Relaxed structures: I41/amd Sn(100) on P213 RhSi(111)

2 cells of Sn(100) on 1 of RhSi(111), with [01-1] along [10-1]; the film is strained by +3.8% and −1.8% in the plane and −0.4% along its normal. The learned potential PET-MAD placed the film on the substrate, for up to three pairs of terminations. DFT then relaxed up to 6 Å on each side of the interface, with the rest of the substrate held and the rest of the film rigid, and the same atoms of each slab alone.

The interface (Rh20Si20Sn16), relaxed in r2SCAN+rVV10:
56
Lattice="6.6151 0 0 -3.3075 5.7288 0 0 0 38.4" pbc="T T F"
Si 3.307 1.919 7.459
Rh 0.005 3.819 8.06
Si -0.572 1.611 8.52
Si 2.206 4.428 8.523
Si -1.618 5.427 8.523
Rh 4.107 0.497 9.28
Rh 1.686 1.934 9.284
Rh 4.14 3.312 9.282
Si -0.001 3.821 10.306
Rh 0.004 0 10.54
Si 2.268 0.603 11.224
Si 4.965 1.662 11.226
Si 2.695 3.468 11.223
Rh 0.687 2.318 12.059
Rh -1.647 3.976 12.058
Rh 0.957 5.168 12.058
Si 0 0 12.932
Rh 3.307 1.91 13.112
Si -1.045 2.513 13.927
Si 1.654 3.567 13.927
Si -0.609 5.377 13.927
Rh 4.961 0.216 14.767
Rh 1.014 1.324 14.767
Rh 3.948 4.189 14.767
Si 3.316 1.913 15.632
Rh -0.005 3.825 15.79
Si -0.604 1.571 16.622
Si 2.254 4.418 16.625
Si -1.638 5.485 16.634
Rh 1.654 2.104 17.421
Rh 3.975 0.373 17.46
Rh 4.319 3.263 17.462
Si -0.028 3.881 18.321
Rh 0.018 0.002 18.511
Si 5.092 1.649 19.253
Si 2.669 3.575 19.299
Si 2.168 0.59 19.383
Rh 0.804 2.447 20.05
Rh -1.752 3.807 20.199
Rh 0.902 5.344 20.181
Sn 4.249 1.733 22.003
Sn 3.071 4.949 21.969
Sn -0.077 4.036 22.242
Sn 1.433 1.495 22.493
Sn 4.731 1.459 25.019
Sn 3.066 4.411 24.98
Sn -0.589 4.928 25.017
Sn 0.995 2.292 25.211
Sn 1.417 1.505 28.002
Sn 4.433 2.008 27.998
Sn -0.237 4.37 28.002
Sn 2.779 4.872 27.998
Sn 4.682 1.592 30.93
Sn 1.187 1.914 30.937
Sn 3.028 4.456 30.93
Sn -0.467 4.778 30.937

The strained slab of I41/amd Sn(100) alone (Sn16), relaxed in r2SCAN+rVV10:
16
Lattice="6.6151 0 0 -3.3075 5.7288 0 0 0 22.4" pbc="T T F"
Sn 1.413 1.609 6.805
Sn 4.54 1.941 6.802
Sn -0.24 4.476 6.806
Sn 2.885 4.804 6.804
Sn 4.753 1.566 9.724
Sn 1.192 1.98 9.727
Sn 3.098 4.426 9.725
Sn -0.461 4.849 9.728
Sn 1.461 1.519 12.664
Sn 4.477 2.021 12.66
Sn -0.193 4.383 12.664
Sn 2.824 4.886 12.66
Sn 4.727 1.606 15.592
Sn 1.232 1.928 15.599
Sn 3.073 4.47 15.592
Sn -0.422 4.792 15.599

The interface (Rh20Si20Sn16), relaxed in r2SCAN+rVV10:
56
Lattice="6.6151 0 0 -3.3075 5.7288 0 0 0 36" pbc="T T F"
Si -1.124 2.373 6.551
Si 1.82 3.573 6.555
Si -0.687 5.526 6.551
Rh 4.865 0.188 7.191
Rh 1.035 1.43 7.19
Rh 4.032 4.125 7.189
Si 3.309 1.914 7.966
Rh 0.004 3.819 8.36
Si -0.604 1.552 9.066
Si 2.268 4.43 9.063
Si -1.657 5.477 9.067
Rh 3.97 0.397 9.891
Rh 1.666 2.093 9.89
Rh 4.286 3.241 9.89
Si -0.001 3.82 10.78
Rh 0.001 0 10.941
Si 2.263 0.603 11.744
Si 4.961 1.658 11.744
Si 2.699 3.468 11.744
Rh 0.64 2.279 12.584
Rh -1.654 4.035 12.584
Rh 1.014 5.144 12.584
Si 0 0 13.45
Rh 3.308 1.909 13.628
Si -1.05 2.492 14.428
Si 1.674 3.57 14.429
Si -0.624 5.391 14.429
Rh 4.964 0.213 15.283
Rh 1.013 1.318 15.284
Rh 3.944 4.186 15.288
Si 3.307 1.908 16.148
Rh -0.001 3.817 16.231
Si -0.617 1.544 17.182
Si 2.275 4.415 17.18
Si -1.657 5.485 17.184
Rh 3.968 0.391 17.972
Rh 1.657 2.095 17.973
Rh 4.302 3.239 17.985
Si 0.011 3.825 18.626
Rh 3.303 5.717 18.981
Sn 3.304 1.914 20.152
Sn 0.423 1.946 20.698
Sn -1.798 4.383 20.712
Sn 1.392 5.133 20.731
Sn 3.407 1.723 23.563
Sn -0.235 2.118 23.611
Sn 1.82 4.347 23.623
Sn -1.836 5.107 23.63
Sn 0.161 1.58 26.546
Sn 3.178 2.083 26.542
Sn -1.492 4.445 26.546
Sn 1.524 4.947 26.542
Sn 3.427 1.667 29.475
Sn -0.068 1.989 29.481
Sn 1.773 4.532 29.475
Sn -1.722 4.853 29.481

The interface (Rh20Si20Sn16), relaxed in r2SCAN+rVV10:
56
Lattice="6.6151 0 0 -3.3075 5.7288 0 0 0 38.4" pbc="T T F"
Rh 3.308 1.911 7.453
Si -1.108 2.399 8.053
Si 1.789 3.571 8.059
Si -0.672 5.495 8.056
Rh 4.938 0.065 8.836
Rh 0.893 1.427 8.833
Rh 4.099 4.249 8.834
Si 3.306 1.915 9.743
Rh 0.003 3.818 10.033
Si -0.61 1.548 10.679
Si 2.274 4.428 10.679
Si -1.659 5.486 10.68
Rh 3.974 0.408 11.545
Rh 1.67 2.084 11.545
Rh 4.276 3.241 11.545
Si -0.001 3.82 12.422
Rh 0 0 12.578
Si 2.263 0.603 13.393
Si 4.961 1.658 13.393
Si 2.699 3.468 13.393
Rh 0.64 2.279 14.233
Rh -1.654 4.035 14.233
Rh 1.014 5.144 14.233
Si 6.603 0.002 15.1
Rh 3.304 1.902 15.285
Si -1.065 2.493 16.084
Si 1.673 3.574 16.081
Si -0.623 5.395 16.081
Rh 0.997 1.334 16.921
Rh 3.94 4.193 16.896
Rh 4.952 0.217 16.958
Si 3.303 1.894 17.827
Rh -0.001 3.828 17.906
Si -0.605 1.612 18.831
Si 2.215 4.371 18.849
Si -1.654 5.468 18.775
Rh 1.626 1.963 19.628
Rh 4.256 3.332 19.564
Rh 4.106 0.398 19.689
Si -0.102 3.899 20.326
Sn 2.429 0.51 21.888
Sn 5.507 0.718 22.019
Sn 3.768 3.899 22.088
Sn 0.845 2.901 22.463
Sn 5.747 0.49 25.027
Sn 2.14 0.802 25.03
Sn 4.117 3.098 24.956
Sn 0.426 3.998 25.164
Sn 2.445 0.348 27.974
Sn 5.462 0.851 27.97
Sn 0.792 3.213 27.974
Sn 3.808 3.715 27.97
Sn 5.711 0.435 30.903
Sn 2.216 0.757 30.909
Sn 4.057 3.3 30.903
Sn 0.562 3.621 30.909
